Relaxed surfaces of GeNbSe (P4/nmm)

Miller indices refer to the conventional cell with roughly a = 3.5 Å, c = 9.5 Å. A slab's termination, or an adsorbate's site, needn't be the most stable one. Unless it was free, the lattice is the bulk crystal's, which may come from another functional.

A (001) slab (4 Ge, 4 Nb and 4 Se atoms), relaxed in r2SCAN:
12
Lattice="3.5201 0 0 0 3.5201 0 0 0 30.8506" pbc="T T F"
Se 2.64 2.64 7.379
Nb 0.88 0.88 8.561
Ge 2.64 0.88 10.6
Ge 0.88 2.64 10.6
Nb 2.64 2.64 12.64
Se 0.88 0.88 13.823
Se 2.64 2.64 17.028
Nb 0.88 0.88 18.21
Ge 2.64 0.88 20.251
Ge 0.88 2.64 20.251
Nb 2.64 2.64 22.289
Se 0.88 0.88 23.471
